Relaxed structures: Fm-3m BaSe(100) on P63mc CdS(10-10)

6 cells of BaSe(100) on 5 of CdS(10-10), with [001] along [0001]; the film is strained by +4.6% and +2.3% in the plane and −1.0% along its normal. The learned potential PET-MAD placed the film on the substrate, for up to three pairs of terminations. DFT then relaxed up to 6 Å on each side of the interface, with the rest of the substrate held and the rest of the film rigid, and the same atoms of each slab alone.

The interface (36 Ba, 60 Cd, 60 S and 36 Se atoms), relaxed in r2SCAN+rVV10:
192
Lattice="0 6.7608 0 -20.7462 0 0 0 0 51.84" pbc="T T F"
S -18.672 4.019 6.751
S -14.522 4.019 6.751
S -10.373 4.019 6.751
S -6.224 4.019 6.751
S -2.075 4.019 6.751
Cd -18.668 6.305 7.503
Cd -14.519 6.305 7.503
Cd -10.37 6.305 7.503
Cd -6.221 6.305 7.503
Cd -2.071 6.305 7.503
Cd -16.597 3.365 7.991
Cd -12.447 3.365 7.991
Cd -8.298 3.365 7.991
Cd -4.149 3.365 7.991
Cd 0 3.365 7.991
S -16.595 0.775 8.139
S -12.446 0.775 8.139
S -8.297 0.775 8.139
S -4.147 0.775 8.139
S 0.002 0.775 8.139
S -16.597 4.176 10.456
S -12.448 4.176 10.456
S -8.298 4.176 10.456
S -4.149 4.176 10.456
S 0 4.176 10.456
Cd -16.597 6.713 10.559
Cd -12.448 6.713 10.559
Cd -8.298 6.713 10.559
Cd -4.149 6.713 10.559
Cd 0 6.713 10.559
S -18.672 0.842 11.683
S -14.522 0.842 11.683
S -10.373 0.842 11.683
S -6.224 0.842 11.683
S -2.075 0.842 11.683
Cd -18.672 3.383 11.683
Cd -14.522 3.383 11.683
Cd -10.373 3.383 11.683
Cd -6.224 3.383 11.683
Cd -2.075 3.383 11.683
Cd -18.672 0.003 14.078
Cd -14.522 0.003 14.078
Cd -10.373 0.003 14.078
Cd -6.224 0.003 14.078
Cd -2.075 0.003 14.078
S -18.672 4.223 14.078
S -14.522 4.223 14.078
S -10.373 4.223 14.078
S -6.224 4.223 14.078
S -2.075 4.223 14.078
S -16.597 0.842 15.276
S -12.448 0.842 15.276
S -8.299 0.842 15.276
S -4.149 0.842 15.276
S 0 0.842 15.276
Cd -16.597 3.383 15.276
Cd -12.448 3.383 15.276
Cd -8.299 3.383 15.276
Cd -4.149 3.383 15.276
Cd 0 3.383 15.276
Cd -16.597 0.003 17.672
Cd -12.448 0.003 17.672
Cd -8.299 0.003 17.672
Cd -4.149 0.003 17.672
Cd 0 0.003 17.672
S -16.597 4.223 17.672
S -12.448 4.223 17.672
S -8.299 4.223 17.672
S -4.149 4.223 17.672
S 0 4.223 17.672
S -18.672 0.842 18.87
S -14.522 0.842 18.87
S -10.373 0.842 18.87
S -6.224 0.842 18.87
S -2.075 0.842 18.87
Cd -18.672 3.383 18.87
Cd -14.522 3.383 18.87
Cd -10.373 3.383 18.87
Cd -6.224 3.383 18.87
Cd -2.075 3.383 18.87
Cd -18.672 0.003 21.265
Cd -14.522 0.003 21.265
Cd -10.373 0.003 21.265
Cd -6.224 0.003 21.265
Cd -2.075 0.003 21.265
S -18.672 4.223 21.265
S -14.522 4.223 21.265
S -10.373 4.223 21.265
S -6.224 4.223 21.265
S -2.075 4.223 21.265
S -16.591 0.882 22.372
S -4.156 0.881 22.372
Cd -16.625 3.397 22.373
Cd -12.417 3.357 22.44
Cd -8.33 3.357 22.44
Cd -4.122 3.397 22.373
S -12.46 0.821 22.453
S -8.286 0.821 22.453
S 0 0.758 22.521
Cd 0 3.329 22.628
S -16.7 4.348 24.734
S -4.049 4.348 24.734
Cd -16.633 0.163 24.774
Cd -4.117 0.163 24.774
S -12.323 4.192 24.865
S -8.424 4.191 24.866
Cd -0.001 6.497 24.934
Cd -8.192 6.749 24.886
Cd -12.558 6.75 24.887
Cd -14.567 3.243 25.164
Cd -6.18 3.24 25.163
S -0.001 3.937 25.154
S -10.375 0.569 25.925
S -14.589 0.959 26.025
S -6.162 0.957 26.025
S -18.695 0.612 26.068
S -2.054 0.613 26.066
Cd -18.415 3.109 26.142
Cd -2.333 3.109 26.141
Cd -10.375 3.052 26.173
Se -17.372 2.933 28.675
Se -3.378 2.932 28.674
Ba -17.298 6.194 28.709
Ba -3.446 6.194 28.709
Ba -13.823 2.615 28.824
Ba -6.928 2.615 28.823
Ba -0.002 2.558 28.848
Se -10.376 2.896 28.823
Ba -10.375 6.15 28.844
Se -13.768 5.886 28.916
Se -6.987 5.888 28.916
Se -0.005 5.916 28.936
Se -13.852 2.666 32.035
Se -6.899 2.667 32.035
Ba -17.311 2.758 32.049
Ba -3.439 2.758 32.048
Se -17.286 6.153 32.01
Se -3.465 6.153 32.01
Ba -10.375 2.746 32.103
Se -0.002 2.669 32.051
Ba -13.847 6.065 32.065
Se -10.377 6.147 32.086
Ba -6.902 6.065 32.064
Ba -0.001 6.059 32.06
Se -17.291 2.719 35.328
Ba -13.833 2.719 35.328
Se -10.376 2.719 35.328
Ba -6.918 2.719 35.328
Se -3.46 2.719 35.328
Ba -0.003 2.719 35.328
Ba -17.291 6.099 35.328
Se -13.833 6.099 35.328
Ba -10.376 6.099 35.328
Se -6.918 6.099 35.328
Ba -3.46 6.099 35.328
Se -0.003 6.099 35.328
Ba -17.291 2.719 38.598
Se -13.833 2.719 38.598
Ba -10.376 2.719 38.598
Se -6.918 2.719 38.598
Ba -3.46 2.719 38.598
Se -0.003 2.719 38.598
Se -17.291 6.099 38.598
Ba -13.833 6.099 38.598
Se -10.376 6.099 38.598
Ba -6.918 6.099 38.598
Se -3.46 6.099 38.598
Ba -0.003 6.099 38.598
Ba -20.742 2.722 41.888
Se -17.295 2.719 41.88
Ba -13.827 2.722 41.888
Se -10.38 2.719 41.88
Ba -6.911 2.722 41.888
Se -3.464 2.719 41.88
Ba -17.285 6.102 41.888
Se -13.837 6.1 41.88
Ba -10.369 6.102 41.888
Se -6.922 6.1 41.88
Ba -3.454 6.102 41.888
Se -0.006 6.1 41.88
Ba -17.29 2.719 45.071
Se -13.834 2.718 45.099
Ba -10.374 2.719 45.071
Se -6.919 2.718 45.099
Ba -3.459 2.719 45.071
Se -0.004 2.718 45.099
Se -17.292 6.098 45.099
Ba -13.832 6.099 45.071
Se -10.377 6.098 45.099
Ba -6.917 6.099 45.071
Se -3.461 6.098 45.099
Ba -0.001 6.099 45.071

The strained slab of Fm-3m BaSe(100) alone (36 Ba and 36 Se atoms), relaxed in r2SCAN+rVV10:
72
Lattice="0 6.7608 0 -20.7462 0 0 0 0 30.24" pbc="T T F"
Se -17.292 2.711 6.98
Ba -13.831 2.713 7.013
Se -10.379 2.713 6.98
Ba -6.915 2.71 7.011
Se -3.461 2.717 6.98
Ba -0.001 2.713 7.014
Ba -17.288 6.096 7.011
Se -13.835 6.092 6.979
Ba -10.376 6.093 7.011
Se -6.918 6.094 6.98
Ba -3.456 6.088 7.013
Se -0.004 6.093 6.981
Ba -17.289 2.71 10.198
Se -13.833 2.715 10.207
Ba -10.373 2.714 10.199
Se -6.92 2.714 10.205
Ba -3.461 2.716 10.197
Se -0.004 2.715 10.207
Se -17.29 6.099 10.206
Ba -13.831 6.096 10.198
Se -10.376 6.095 10.206
Ba -6.919 6.095 10.195
Se -3.461 6.094 10.206
Ba 0 6.096 10.197
Se -17.292 2.714 13.489
Ba -13.834 2.714 13.489
Se -10.377 2.714 13.489
Ba -6.919 2.714 13.489
Se -3.461 2.714 13.489
Ba -0.004 2.714 13.489
Ba -17.292 6.094 13.489
Se -13.834 6.094 13.489
Ba -10.377 6.094 13.489
Se -6.919 6.094 13.489
Ba -3.461 6.094 13.489
Se -0.004 6.094 13.489
Ba -17.292 2.714 16.76
Se -13.834 2.714 16.76
Ba -10.377 2.714 16.76
Se -6.919 2.714 16.76
Ba -3.461 2.714 16.76
Se -0.004 2.714 16.76
Se -17.292 6.094 16.76
Ba -13.834 6.094 16.76
Se -10.377 6.094 16.76
Ba -6.919 6.094 16.76
Se -3.461 6.094 16.76
Ba -0.004 6.094 16.76
Ba -20.743 2.717 20.05
Se -17.296 2.714 20.042
Ba -13.828 2.717 20.05
Se -10.38 2.714 20.042
Ba -6.912 2.717 20.05
Se -3.465 2.714 20.042
Ba -17.286 6.097 20.05
Se -13.838 6.095 20.042
Ba -10.37 6.097 20.05
Se -6.923 6.095 20.042
Ba -3.455 6.097 20.05
Se -0.007 6.095 20.042
Ba -17.291 2.714 23.232
Ba -10.376 2.714 23.232
Ba -3.46 2.714 23.232
Ba -13.833 6.094 23.232
Ba -6.918 6.094 23.232
Ba -0.002 6.094 23.232
Se -13.835 2.713 23.261
Se -6.92 2.713 23.261
Se -0.005 2.713 23.261
Se -17.293 6.093 23.261
Se -10.378 6.093 23.261
Se -3.462 6.093 23.261
